Relaxed crystal structures

Ba2Mn2As2O (P63/mmc), relaxed in r2SCAN+rVV10:
{"group": "P6_3/mmc", "cell": {"a": 4.473, "c": 19.207}, "sites": [["Ba", "2a", 0, 0, 0], ["Ba", "2b", 0, 0, 0.25], ["Mn", "4f", "1/3", "2/3", 0.145], ["As", "4f", "1/3", "2/3", 0.6133], ["O", "2c", "1/3", "2/3", 0.25]]}

Ra2Mn2Sb2O (P63/mmc), relaxed in r2SCAN+rVV10:
{"group": "P6_3/mmc", "cell": {"a": 4.786, "c": 20.269}, "sites": [["Ra", "2a", 0, 0, 0], ["Ra", "2b", 0, 0, 0.25], ["Mn", "4f", "1/3", "2/3", 0.1521], ["Sb", "4f", "1/3", "2/3", 0.6168], ["O", "2c", "1/3", "2/3", 0.25]]}

Sr2Mn2Sb2O (P63/mmc), relaxed in r2SCAN+rVV10:
{"group": "P6_3/mmc", "cell": {"a": 4.566, "c": 19.128}, "sites": [["Sr", "2a", 0, 0, 0], ["Sr", "2b", 0, 0, 0.25], ["Mn", "4f", "1/3", "2/3", 0.1479], ["Sb", "4f", "1/3", "2/3", 0.6108], ["O", "2c", "1/3", "2/3", 0.25]]}

Ra2Mn2Bi2O (P63/mmc), relaxed in r2SCAN+rVV10:
{"group": "P6_3/mmc", "cell": {"a": 4.87, "c": 20.438}, "sites": [["Ra", "2a", 0, 0, 0], ["Ra", "2b", 0, 0, 0.25], ["Mn", "4f", "1/3", "2/3", 0.1538], ["Bi", "4f", "1/3", "2/3", 0.6159], ["O", "2c", "1/3", "2/3", 0.25]]}

Ba2Mn2P2O (P63/mmc), relaxed in r2SCAN+rVV10:
{"group": "P6_3/mmc", "cell": {"a": 4.374, "c": 19.02}, "sites": [["Ba", "2a", 0, 0, 0], ["Ba", "2b", 0, 0, 0.25], ["Mn", "4f", "1/3", "2/3", 0.1426], ["P", "4f", "1/3", "2/3", 0.6135], ["O", "2c", "1/3", "2/3", 0.25]]}
